Relaxed crystal structures

Ba2Cu2Se3 (R-3m), relaxed in r2SCAN:
{"group": "R-3m", "cell": {"a": 4.317, "c": 34.239}, "sites": [["Ba", "6c", 0, 0, 0.3937], ["Cu", "6c", 0, 0, 0.1945], ["Se", "3a", 0, 0, 0], ["Se", "6c", 0, 0, 0.1215]]}

Ba2Cu2Se3 (C2/m), relaxed in r2SCAN:
{"group": "C2/m", "cell": {"a": 17.668, "b": 4.189, "c": 9.785, "beta": 98.1}, "sites": [["Ba", "2a", 0, 0, 0], ["Ba", "2c", 0, 0, 0.5], ["Ba", "4i", 0.1871, 0, 0.2806], ["Se", "4i", 0.3407, 0, 0.9894], ["Se", "4i", 0.5255, 0, 0.2662], ["Se", "4i", 0.1739, 0, 0.6423], ["Cu", "4i", 0.8048, 0, 0.1037], ["Cu", "4i", 0.3826, 0, 0.2444]]}

Ba2Cu2Se3 (P21/m), relaxed in r2SCAN:
{"group": "P2_1/m", "cell": {"a": 9.752, "b": 4.27, "c": 9.129, "beta": 106.53}, "sites": [["Cu", "2e", 0.9467, 0.25, 0.042], ["Cu", "2e", 0.5878, 0.75, 0.1054], ["Se", "2e", 0.6794, 0.25, 0.0192], ["Se", "2e", 0.0409, 0.75, 0.2233], ["Se", "2e", 0.6057, 0.75, 0.3769], ["Ba", "2e", 0.8319, 0.25, 0.3601], ["Ba", "2e", 0.3359, 0.25, 0.2534]]}

Ba2Cu2Se3 (P21/m), relaxed in r2SCAN:
{"group": "P2_1/m", "cell": {"a": 9.556, "b": 4.321, "c": 44.853, "beta": 93.12}, "sites": [["Cu", "2e", 0.9221, 0.25, 0.0102], ["Cu", "2e", 0.5629, 0.75, 0.0271], ["Cu", "2e", 0.6127, 0.75, 0.1296], ["Cu", "2e", 0.9827, 0.25, 0.1464], ["Cu", "2e", 0.4475, 0.25, 0.1095], ["Cu", "2e", 0.0805, 0.75, 0.0923], ["Cu", "2e", 0.1327, 0.75, 0.2314], ["Cu", "2e", 0.4943, 0.25, 0.2125], ["Cu", "2e", 0.9929, 0.25, 0.2495], ["Cu", "2e", 0.6201, 0.75, 0.2628], ["Se", "2e", 0.6585, 0.25, 0.0098], ["Se", "2e", 0.987, 0.75, 0.04], ["Se", "2e", 0.8772, 0.75, 0.1289], ["Se", "2e", 0.5624, 0.25, 0.1597], ["Se", "2e", 0.1841, 0.25, 0.1097], ["Se", "2e", 0.4967, 0.75, 0.0794], ["Se", "2e", 0.3966, 0.75, 0.2297], ["Se", "2e", 0.0767, 0.25, 0.1991], ["Se", "2e", 0.7256, 0.25, 0.2459], ["Se", "2e", 0.0582, 0.75, 0.2829], ["Se", "2e", 0.5705, 0.75, 0.3148], ["Se", "2e", 0.8502, 0.25, 0.3865], ["Se", "2e", 0.342, 0.25, 0.3894], ["Se", "2e", 0.6162, 0.75, 0.4621], ["Se", "2e", 0.1147, 0.75, 0.4629], ["Ba", "2e", 0.2697, 0.25, 0.0416], ["Ba", "2e", 0.2815, 0.75, 0.1615], ["Ba", "2e", 0.7785, 0.25, 0.0777], ["Ba", "2e", 0.7952, 0.75, 0.1962], ["Ba", "2e", 0.3431, 0.25, 0.2838], ["Ba", "2e", 0.8217, 0.25, 0.3126], ["Ba", "2e", 0.5882, 0.75, 0.3862], ["Ba", "2e", 0.1023, 0.75, 0.3902], ["Ba", "2e", 0.864, 0.25, 0.4621], ["Ba", "2e", 0.3669, 0.25, 0.463]]}

Ba2Cu2Se3 (Pnma), relaxed in r2SCAN:
{"group": "Pnma", "cell": {"a": 9.713, "b": 4.191, "c": 17.523}, "sites": [["Se", "4c", 0.8233, 0.25, 0.278], ["Se", "4c", 0.0347, 0.25, 0.0863], ["Se", "4c", 0.3418, 0.25, 0.9164], ["Ba", "4c", 0.0618, 0.75, 0.2378], ["Ba", "4c", 0.3011, 0.75, 0.0596], ["Cu", "4c", 0.9046, 0.75, 0.0552], ["Cu", "4c", 0.7911, 0.25, 0.136]]}

Ba2Cu2Se3 (Cm), relaxed in r2SCAN:
{"group": "Cm", "cell": {"a": 8.219, "b": 13.595, "c": 7.994, "beta": 109.92}, "sites": [["Ba", "4b", 0, 0.3421, 0], ["Ba", "4b", -0.0052, 0.1738, 0.4904], ["Se", "2a", 0.8009, 0, 0.2093], ["Se", "2a", 0.2055, 0, 0.7671], ["Se", "4b", 0.2316, 0.1607, 0.2277], ["Se", "4b", 0.7712, 0.1624, 0.7609], ["Cu", "2a", 0.0983, 0, 0.2113], ["Cu", "2a", 0.7936, 0, 0.8998], ["Cu", "4b", 0.0623, 0.0984, 0.9297]]}

Ba2Cu2Se3 (P1), relaxed in r2SCAN:
{"group": "P1", "cell": {"a": 8.058, "b": 8.068, "c": 7.827, "alpha": 100.44, "beta": 99.71, "gamma": 119.44}, "sites": [["Ba", "1a", 0.333, 0.667, 0], ["Ba", "1a", 0.519, 0.5121, 0.4846], ["Ba", "1a", 0.8139, 0.1799, 0.4957], ["Ba", "1a", 0.1653, 0.8309, 0.4955], ["Se", "1a", 0.7744, 0.7892, 0.2387], ["Se", "1a", 0.2029, 0.2281, 0.757], ["Se", "1a", 0.085, 0.3938, 0.2435], ["Se", "1a", 0.3756, 0.0756, 0.2349], ["Se", "1a", 0.6067, 0.9126, 0.762], ["Se", "1a", 0.9335, 0.6292, 0.7679], ["Cu", "1a", 0.0705, 0.0808, 0.2186], ["Cu", "1a", 0.7965, 0.793, 0.9329], ["Cu", "1a", 0.957, 0.1626, 0.9339], ["Cu", "1a", 0.1668, 0.9996, 0.9309]]}

Ba2Cu2Se3 (P4212), relaxed in r2SCAN:
{"group": "P42_12", "cell": {"a": 4.772, "c": 92.824}, "sites": [["Cu", "4e", 0.1841, 0.1841, 0], ["Cu", "8g", 0.184, 0.1841, 0.0535], ["Cu", "8g", 0.1843, 0.1839, 0.107], ["Se", "2c", 0, 0.5, 0.0167], ["Se", "2c", 0, 0.5, 0.0702], ["Se", "2c", 0, 0.5, 0.1237], ["Se", "2c", 0, 0.5, 0.9632], ["Se", "2c", 0, 0.5, 0.9097], ["Ba", "2c", 0, 0.5, 0.1621], ["Se", "2c", 0, 0.5, 0.1971], ["Ba", "2c", 0, 0.5, 0.2327], ["Se", "2c", 0, 0.5, 0.2684], ["Ba", "2c", 0, 0.5, 0.304], ["Se", "2c", 0, 0.5, 0.3396], ["Ba", "2c", 0, 0.5, 0.3753], ["Se", "2c", 0, 0.5, 0.4109], ["Ba", "2c", 0, 0.5, 0.4465], ["Se", "2c", 0, 0.5, 0.4822], ["Ba", "2c", 0, 0.5, 0.5178], ["Se", "2c", 0, 0.5, 0.5535], ["Ba", "2c", 0, 0.5, 0.5891], ["Se", "2c", 0, 0.5, 0.6247], ["Ba", "2c", 0, 0.5, 0.6604], ["Se", "2c", 0, 0.5, 0.696], ["Ba", "2c", 0, 0.5, 0.7316], ["Se", "2c", 0, 0.5, 0.7672], ["Ba", "2c", 0, 0.5, 0.803], ["Se", "2c", 0, 0.5, 0.8383]]}

Ba2Cu2Se3 (P-1), relaxed in r2SCAN:
{"group": "P-1", "cell": {"a": 9.388, "b": 9.328, "c": 10.523, "alpha": 75.25, "beta": 104.65, "gamma": 89.8}, "sites": [["Ba", "1b", 0, 0, 0.5], ["Ba", "1h", 0.5, 0.5, 0.5], ["Ba", "1g", 0, 0.5, 0.5], ["Ba", "1f", 0.5, 0, 0.5], ["Ba", "2i", 0.3483, 0.1731, 0.83], ["Ba", "2i", 0.8301, 0.6479, 0.8426], ["Se", "2i", 0.0744, 0.9203, 0.8423], ["Se", "2i", 0.6205, 0.3796, 0.832], ["Se", "2i", 0.0658, 0.3796, 0.8345], ["Se", "2i", 0.6211, 0.9365, 0.8403], ["Se", "2i", 0.7619, 0.236, 0.5331], ["Se", "2i", 0.2477, 0.2501, 0.4951], ["Cu", "2i", 0.0235, 0.1257, 0.9411], ["Cu", "2i", 0.8256, 0.0434, 0.7549], ["Cu", "2i", 0.8185, 0.3165, 0.744], ["Cu", "2i", 0.7442, 0.1326, 0.9378]]}

Ba2Cu2Se3 (C2), relaxed in r2SCAN:
{"group": "C2", "cell": {"a": 13.216, "b": 13.237, "c": 21.07, "beta": 110.92}, "sites": [["Ba", "4c", 0.2539, 0.2495, 0.0031], ["Ba", "4c", 0.0675, 0.2602, 0.1648], ["Ba", "4c", 0.066, 0.7399, 0.1628], ["Ba", "4c", 0.1488, 0.0009, 0.3295], ["Ba", "4c", 0.6508, -0.0027, 0.3341], ["Ba", "4c", 0.402, 0.2484, 0.333], ["Ba", "4c", 0.4046, 0.7502, 0.3309], ["Ba", "4c", 0.2488, 0.25, 0.4985], ["Se", "4c", 0.2332, 0.002, 0.0061], ["Se", "2a", 0, 0.2134, 0], ["Se", "2a", 0, 0.7833, 0], ["Se", "4c", 0.0744, 0, 0.1591], ["Se", "4c", 0.5367, 0.0007, 0.1686], ["Se", "4c", 0.3135, 0.2257, 0.1655], ["Se", "4c", 0.3138, 0.7778, 0.1622], ["Se", "4c", 0.3868, -0.0015, 0.314], ["Se", "4c", 0.9098, -0.0007, 0.3479], ["Se", "4c", 0.1532, 0.2487, 0.3315], ["Se", "4c", 0.1538, 0.7495, 0.3321], ["Se", "4c", 0.2248, -0.0002, 0.4977], ["Se", "2b", 0, 0.2258, 0.5], ["Se", "2b", 0, 0.7738, 0.5], ["Cu", "4c", 0.1064, 0.9274, 0.0553], ["Cu", "4c", 0.0441, 0.0547, 0.9552], ["Cu", "4c", 0.4037, 0.0684, 0.2111], ["Cu", "4c", 0.3529, 0.939, 0.1151], ["Cu", "4c", 0.2116, 0.0757, 0.1127], ["Cu", "4c", 0.2611, 0.9345, 0.203], ["Cu", "4c", 0.0956, 0.0686, 0.5458], ["Cu", "4c", 0.0412, 0.9313, 0.4532]]}

Ba2Cu2Se3 (Imm2), relaxed in r2SCAN:
{"group": "Imm2", "cell": {"a": 9.168, "b": 9.479, "c": 39.545}, "sites": [["Ba", "8e", 0.2419, 0.2604, 0.0833], ["Ba", "8e", 0.2483, 0.2583, 0.9195], ["Ba", "8e", 0.2521, 0.2485, 0.2512], ["Ba", "2b", 0, 0.5, 0.1677], ["Ba", "2b", 0, 0.5, 0.8325], ["Ba", "2b", 0, 0.5, 0.6668], ["Ba", "2b", 0, 0.5, 0.3369], ["Se", "8e", 0.2587, 0.2201, 0.0014], ["Se", "8e", 0.2735, 0.2731, 0.1676], ["Se", "8e", 0.2731, 0.2724, 0.8354], ["Se", "2a", 0, 0, 0.0742], ["Se", "2a", 0, 0, 0.932], ["Se", "2b", 0, 0.5, 0.5774], ["Se", "2b", 0, 0.5, 0.4245], ["Se", "2b", 0, 0.5, 0.0871], ["Se", "2b", 0, 0.5, 0.914], ["Se", "2a", 0, 0, 0.5919], ["Se", "2a", 0, 0, 0.41], ["Se", "2a", 0, 0, 0.7431], ["Se", "2a", 0, 0, 0.2595], ["Se", "2b", 0, 0.5, 0.2529], ["Se", "2b", 0, 0.5, 0.7492], ["Cu", "4c", 0.1532, 0, 0.0247], ["Cu", "4d", 0, 0.1385, 0.9841], ["Cu", "4c", 0.3563, 0, 0.9777], ["Cu", "4d", 0, 0.3649, 0.5228], ["Cu", "4c", 0.1392, 0, 0.6902], ["Cu", "4d", 0, 0.1363, 0.6442], ["Cu", "4c", 0.1405, 0, 0.3573], ["Cu", "4d", 0, 0.1368, 0.3119]]}

Ba2Cu2Se3 (Pbam), relaxed in r2SCAN:
{"group": "Pbam", "cell": {"a": 17.081, "b": 20.192, "c": 4.261}, "sites": [["Ba", "4g", 0.0015, 0.0975, 0], ["Ba", "4g", 0.1151, 0.6939, 0], ["Ba", "4g", 0.2476, 0.4899, 0], ["Ba", "4h", 0.15, 0.2839, 0.5], ["Cu", "4g", 0.0539, 0.5395, 0], ["Cu", "4h", 0.058, 0.4585, 0.5], ["Cu", "4h", 0.1486, 0.833, 0.5], ["Cu", "4h", 0.1683, 0.1073, 0.5], ["Se", "4g", 0.0689, 0.3964, 0], ["Se", "4g", 0.1893, 0.1587, 0], ["Se", "4g", 0.2119, 0.8353, 0], ["Se", "4h", 0.0212, 0.7827, 0.5], ["Se", "4h", 0.1095, 0.9985, 0.5], ["Se", "4h", 0.1289, 0.5644, 0.5]]}

Li2Ba2Se3 (Pbam), no spin, relaxed in r2SCAN:
{"group": "Pbam", "cell": {"a": 16.793, "b": 20.004, "c": 4.527}, "sites": [["Ba", "4g", 0.0128, 0.099, 0], ["Ba", "4g", 0.1074, 0.6956, 0], ["Ba", "4g", 0.2479, 0.4835, 0], ["Ba", "4h", 0.1571, 0.281, 0.5], ["Li", "4g", 0.0652, 0.5329, 0], ["Li", "4h", 0.0357, 0.4352, 0.5], ["Li", "4h", 0.1417, 0.8591, 0.5], ["Li", "4h", 0.2068, 0.1035, 0.5], ["Se", "4g", 0.0682, 0.3986, 0], ["Se", "4g", 0.1961, 0.1568, 0], ["Se", "4g", 0.2066, 0.8328, 0], ["Se", "4h", 0.0165, 0.7856, 0.5], ["Se", "4h", 0.1137, 0.9927, 0.5], ["Se", "4h", 0.1262, 0.5613, 0.5]]}

Li2Ba2Se3 (Pnma), no spin, relaxed in r2SCAN:
{"group": "Pnma", "cell": {"a": 9.712, "b": 4.281, "c": 18.071}, "sites": [["Se", "4c", 0.8339, 0.25, 0.2833], ["Se", "4c", 0.0366, 0.25, 0.0909], ["Se", "4c", 0.3387, 0.25, 0.9204], ["Ba", "4c", 0.0689, 0.75, 0.237], ["Ba", "4c", 0.3156, 0.75, 0.0635], ["Li", "4c", 0.9223, 0.75, 0.0453], ["Li", "4c", 0.7851, 0.25, 0.1371]]}

Ba2Cu2Se3 (Pbam), relaxed in HSE06:
{"group": "Pbam", "cell": {"a": 17.091, "b": 19.914, "c": 4.31}, "sites": [["Ba", "4g", 0.0048, 0.0977, 0], ["Ba", "4g", 0.1152, 0.6964, 0], ["Ba", "4g", 0.2463, 0.4872, 0], ["Ba", "4h", 0.1498, 0.2825, 0.5], ["Cu", "4g", 0.0571, 0.5392, 0], ["Cu", "4h", 0.061, 0.4559, 0.5], ["Cu", "4h", 0.148, 0.8517, 0.5], ["Cu", "4h", 0.173, 0.1025, 0.5], ["Se", "4g", 0.0669, 0.3962, 0], ["Se", "4g", 0.1892, 0.1555, 0], ["Se", "4g", 0.2147, 0.8331, 0], ["Se", "4h", 0.0232, 0.7857, 0.5], ["Se", "4h", 0.111, 0.9899, 0.5], ["Se", "4h", 0.1311, 0.5649, 0.5]]}
